Relaxed structures from a DFT study of Mo(NH2)(HI)I3 adsorbed on Mo/N-terminated β-Mo2N(001)

They can include metastable forms and reference structures, such as a clean host or a free molecule. Learned potentials proposed many of the starting structures, and made any amorphous part.

A slab (H3I4Mo73N37, net moment 0.1 μB), relaxed in rev-vdW-DF2 with the first 72 atoms held:
117
Lattice="12.0037 0 0 -3.0009 9.0027 0 0 0 27.5" pbc="T T F"
Mo 1.511 1.5 6
Mo 7.512 1.5 6
Mo -1.49 4.501 6
Mo 4.511 4.501 6
Mo 1.51 7.502 6
Mo 7.512 7.502 6
N 0.01 0 6.094
N 6.012 0 6.094
N 3.011 3.001 6.094
N 9.013 3.001 6.094
N 0.01 6.002 6.094
N 6.012 6.002 6.094
Mo 4.511 1.5 6.189
Mo 10.513 1.5 6.189
Mo 1.511 4.501 6.189
Mo 7.512 4.501 6.189
Mo -1.49 7.502 6.189
Mo 4.511 7.502 6.189
Mo 3.011 0 7.997
Mo 9.013 0 7.997
Mo 0.01 3.001 7.997
Mo 6.012 3.001 7.997
Mo 3.011 6.002 7.997
Mo 9.013 6.002 7.997
N 1.511 1.5 8.091
N 7.512 1.5 8.091
N -1.49 4.501 8.091
N 4.511 4.501 8.091
N 1.51 7.502 8.091
N 7.512 7.502 8.091
Mo 0.01 0 8.185
Mo 6.012 0 8.185
Mo 3.011 3.001 8.185
Mo 9.013 3.001 8.185
Mo 0.01 6.002 8.185
Mo 6.012 6.002 8.185
Mo 4.511 1.5 9.993
Mo 10.513 1.5 9.993
Mo 1.511 4.501 9.993
Mo 7.512 4.501 9.993
Mo -1.49 7.502 9.993
Mo 4.511 7.502 9.993
N 3.011 0 10.088
N 9.013 0 10.088
N 0.01 3.001 10.088
N 6.012 3.001 10.088
N 3.011 6.002 10.088
N 9.013 6.002 10.088
Mo 1.511 1.5 10.182
Mo 7.512 1.5 10.182
Mo -1.49 4.501 10.182
Mo 4.511 4.501 10.182
Mo 1.51 7.502 10.182
Mo 7.512 7.502 10.182
Mo 0.01 0 11.99
Mo 6.012 0 11.99
Mo 3.011 3.001 11.99
Mo 9.013 3.001 11.99
Mo 0.01 6.002 11.99
Mo 6.012 6.002 11.99
N 4.511 1.5 12.084
N 10.513 1.5 12.084
N 1.511 4.501 12.084
N 7.512 4.501 12.084
N -1.49 7.502 12.084
N 4.511 7.502 12.084
Mo 3.011 0 12.178
Mo 9.013 0 12.178
Mo 0.01 3.001 12.178
Mo 6.012 3.001 12.178
Mo 3.011 6.002 12.178
Mo 9.013 6.002 12.178
N 5.998 0.004 14.049
N 9.028 2.983 14.033
N 6.012 6.005 14.036
Mo 7.508 1.52 14.105
N 3.01 3.001 14.056
Mo 10.506 4.488 14.113
N 0.016 5.998 14.054
N -2.973 8.986 14.051
Mo 1.509 1.508 14.171
Mo 4.534 4.517 14.155
Mo 7.507 4.503 14.219
Mo 1.506 7.503 14.168
Mo 7.505 7.469 14.163
Mo 4.481 1.479 14.25
Mo 10.532 1.481 14.253
Mo 1.505 4.492 14.275
Mo -1.459 7.525 14.251
Mo 4.515 7.517 14.267
Mo 3.011 0 15.968
Mo 9.019 0.017 15.969
Mo 0.002 2.98 15.995
Mo 6.051 3.045 16.041
Mo 2.998 6.012 15.976
Mo -2.976 9 16.048
Mo 3.007 8.977 16.049
Mo 3.011 2.995 16.06
Mo 8.972 3.043 16.098
Mo 8.976 5.946 16.053
Mo 0.031 6.022 16.06
N 7.502 1.462 16.185
N -1.428 4.493 16.189
Mo 6.089 5.933 16.17
N 1.526 1.489 16.348
N 4.455 4.538 16.254
N 7.503 7.547 16.265
N 1.5 7.519 16.357
Mo 7.584 4.437 18.19
N 6.091 5.955 18.285
I 9.571 2.406 18.727
I 5.565 2.527 18.739
H 5.203 5.676 18.719
I 9.565 6.451 18.737
H 6.379 6.849 18.7
I 7.569 4.768 21.131
H 6.465 3.663 21.663

A slab (H3I4Mo73N37), relaxed in rev-vdW-DF2 with the first 72 atoms held:
117
Lattice="12.0037 0 0 -3.0009 9.0027 0 0 0 27.5" pbc="T T F"
Mo 1.511 1.5 6
Mo 7.512 1.5 6
Mo -1.49 4.501 6
Mo 4.511 4.501 6
Mo 1.51 7.502 6
Mo 7.512 7.502 6
N 0.01 0 6.094
N 6.012 0 6.094
N 3.011 3.001 6.094
N 9.013 3.001 6.094
N 0.01 6.002 6.094
N 6.012 6.002 6.094
Mo 4.511 1.5 6.189
Mo 10.513 1.5 6.189
Mo 1.511 4.501 6.189
Mo 7.512 4.501 6.189
Mo -1.49 7.502 6.189
Mo 4.511 7.502 6.189
Mo 3.011 0 7.997
Mo 9.013 0 7.997
Mo 0.01 3.001 7.997
Mo 6.012 3.001 7.997
Mo 3.011 6.002 7.997
Mo 9.013 6.002 7.997
N 1.511 1.5 8.091
N 7.512 1.5 8.091
N -1.49 4.501 8.091
N 4.511 4.501 8.091
N 1.51 7.502 8.091
N 7.512 7.502 8.091
Mo 0.01 0 8.185
Mo 6.012 0 8.185
Mo 3.011 3.001 8.185
Mo 9.013 3.001 8.185
Mo 0.01 6.002 8.185
Mo 6.012 6.002 8.185
Mo 4.511 1.5 9.993
Mo 10.513 1.5 9.993
Mo 1.511 4.501 9.993
Mo 7.512 4.501 9.993
Mo -1.49 7.502 9.993
Mo 4.511 7.502 9.993
N 3.011 0 10.088
N 9.013 0 10.088
N 0.01 3.001 10.088
N 6.012 3.001 10.088
N 3.011 6.002 10.088
N 9.013 6.002 10.088
Mo 1.511 1.5 10.182
Mo 7.512 1.5 10.182
Mo -1.49 4.501 10.182
Mo 4.511 4.501 10.182
Mo 1.51 7.502 10.182
Mo 7.512 7.502 10.182
Mo 0.01 0 11.99
Mo 6.012 0 11.99
Mo 3.011 3.001 11.99
Mo 9.013 3.001 11.99
Mo 0.01 6.002 11.99
Mo 6.012 6.002 11.99
N 4.511 1.5 12.084
N 10.513 1.5 12.084
N 1.511 4.501 12.084
N 7.512 4.501 12.084
N -1.49 7.502 12.084
N 4.511 7.502 12.084
Mo 3.011 0 12.178
Mo 9.013 0 12.178
Mo 0.01 3.001 12.178
Mo 6.012 3.001 12.178
Mo 3.011 6.002 12.178
Mo 9.013 6.002 12.178
N 2.988 3.017 14.045
N 9.014 2.984 14.014
N 6.026 5.999 14.021
Mo 7.592 7.421 14
N -2.985 8.996 14.03
N 6.001 0.002 14.077
Mo 4.479 4.547 14.126
N 0 6.002 14.071
Mo 1.486 1.494 14.166
Mo 4.512 1.519 14.236
Mo 7.519 1.504 14.162
Mo 10.498 4.462 14.177
Mo 1.508 7.506 14.2
Mo 4.432 7.455 14.235
Mo 10.552 1.554 14.261
Mo 1.493 4.492 14.271
Mo 7.531 4.5 14.278
Mo -1.512 7.495 14.278
Mo 6.119 8.921 15.942
Mo 3.045 0.05 15.998
Mo 0.02 3.028 15.994
Mo 5.916 3.048 15.959
Mo 9.031 5.99 15.968
Mo 3.04 6.096 16.033
Mo -0.008 0.027 16.098
Mo 5.914 0.058 16.136
Mo 3.025 2.938 16.066
Mo 9.057 3.03 16.133
Mo -0.017 6.02 16.06
Mo 5.94 6.005 16.056
N 7.567 7.413 16.14
N 4.425 4.527 16.231
N 1.474 1.506 16.286
N 7.331 1.656 16.317
N -1.459 4.512 16.35
N 1.449 7.49 16.351
Mo 8.3 0.674 17.887
N 8.853 2.743 18.232
I 4.419 1.525 18.261
I 4.624 6.899 18.445
H 8.078 3.269 18.65
H 9.687 2.894 18.809
I 11.112 0.318 18.863
I 7.231 0.978 20.985
H 8.626 0.763 21.817

A slab (H3I4Mo73N37), relaxed in rev-vdW-DF2 with the first 72 atoms held:
117
Lattice="12.0037 0 0 -3.0009 9.0027 0 0 0 27.5" pbc="T T F"
Mo 1.511 1.5 6
Mo 7.512 1.5 6
Mo -1.49 4.501 6
Mo 4.511 4.501 6
Mo 1.51 7.502 6
Mo 7.512 7.502 6
N 0.01 0 6.094
N 6.012 0 6.094
N 3.011 3.001 6.094
N 9.013 3.001 6.094
N 0.01 6.002 6.094
N 6.012 6.002 6.094
Mo 4.511 1.5 6.189
Mo 10.513 1.5 6.189
Mo 1.511 4.501 6.189
Mo 7.512 4.501 6.189
Mo -1.49 7.502 6.189
Mo 4.511 7.502 6.189
Mo 3.011 0 7.997
Mo 9.013 0 7.997
Mo 0.01 3.001 7.997
Mo 6.012 3.001 7.997
Mo 3.011 6.002 7.997
Mo 9.013 6.002 7.997
N 1.511 1.5 8.091
N 7.512 1.5 8.091
N -1.49 4.501 8.091
N 4.511 4.501 8.091
N 1.51 7.502 8.091
N 7.512 7.502 8.091
Mo 0.01 0 8.185
Mo 6.012 0 8.185
Mo 3.011 3.001 8.185
Mo 9.013 3.001 8.185
Mo 0.01 6.002 8.185
Mo 6.012 6.002 8.185
Mo 4.511 1.5 9.993
Mo 10.513 1.5 9.993
Mo 1.511 4.501 9.993
Mo 7.512 4.501 9.993
Mo -1.49 7.502 9.993
Mo 4.511 7.502 9.993
N 3.011 0 10.088
N 9.013 0 10.088
N 0.01 3.001 10.088
N 6.012 3.001 10.088
N 3.011 6.002 10.088
N 9.013 6.002 10.088
Mo 1.511 1.5 10.182
Mo 7.512 1.5 10.182
Mo -1.49 4.501 10.182
Mo 4.511 4.501 10.182
Mo 1.51 7.502 10.182
Mo 7.512 7.502 10.182
Mo 0.01 0 11.99
Mo 6.012 0 11.99
Mo 3.011 3.001 11.99
Mo 9.013 3.001 11.99
Mo 0.01 6.002 11.99
Mo 6.012 6.002 11.99
N 4.511 1.5 12.084
N 10.513 1.5 12.084
N 1.511 4.501 12.084
N 7.512 4.501 12.084
N -1.49 7.502 12.084
N 4.511 7.502 12.084
Mo 3.011 0 12.178
Mo 9.013 0 12.178
Mo 0.01 3.001 12.178
Mo 6.012 3.001 12.178
Mo 3.011 6.002 12.178
Mo 9.013 6.002 12.178
N 9.023 2.988 14.042
N 0.017 6.002 14.05
N 6.003 6.011 14.039
N -2.969 8.997 14.047
N 6.001 0.015 14.063
N 3.011 3.008 14.07
Mo -1.489 4.492 14.05
Mo 7.508 7.499 14.062
Mo 1.51 1.494 14.184
Mo 7.522 1.53 14.181
Mo 4.524 4.523 14.181
Mo 7.503 4.492 14.217
Mo -1.449 7.537 14.235
Mo 1.498 7.493 14.179
Mo 4.488 1.484 14.265
Mo 10.517 1.47 14.263
Mo 1.512 4.512 14.283
Mo 4.509 7.523 14.257
Mo 3.043 0.028 15.978
Mo 0.002 2.998 15.981
Mo 3.015 6.011 16.001
Mo 8.992 5.967 15.997
Mo 6.007 8.988 15.973
Mo 2.974 2.991 16.064
Mo 8.927 3.025 16.104
Mo 6.051 3.053 16.115
N -1.439 4.479 16.109
Mo 6.043 5.927 16.099
Mo 0.008 6.049 16.065
N 7.502 7.546 16.126
Mo -2.941 8.994 16.056
Mo 3.006 8.979 16.052
N 7.487 1.453 16.307
N 4.445 4.493 16.299
N 1.527 1.487 16.367
N 1.51 7.516 16.364
Mo 7.673 4.663 18.136
N 6.172 3.159 18.239
I 9.709 6.69 18.563
H 6.467 2.273 18.666
H 5.288 3.442 18.68
I 9.63 2.664 18.762
I 5.613 6.639 18.755
I 7.388 4.724 21.084
H 8.536 3.657 21.604
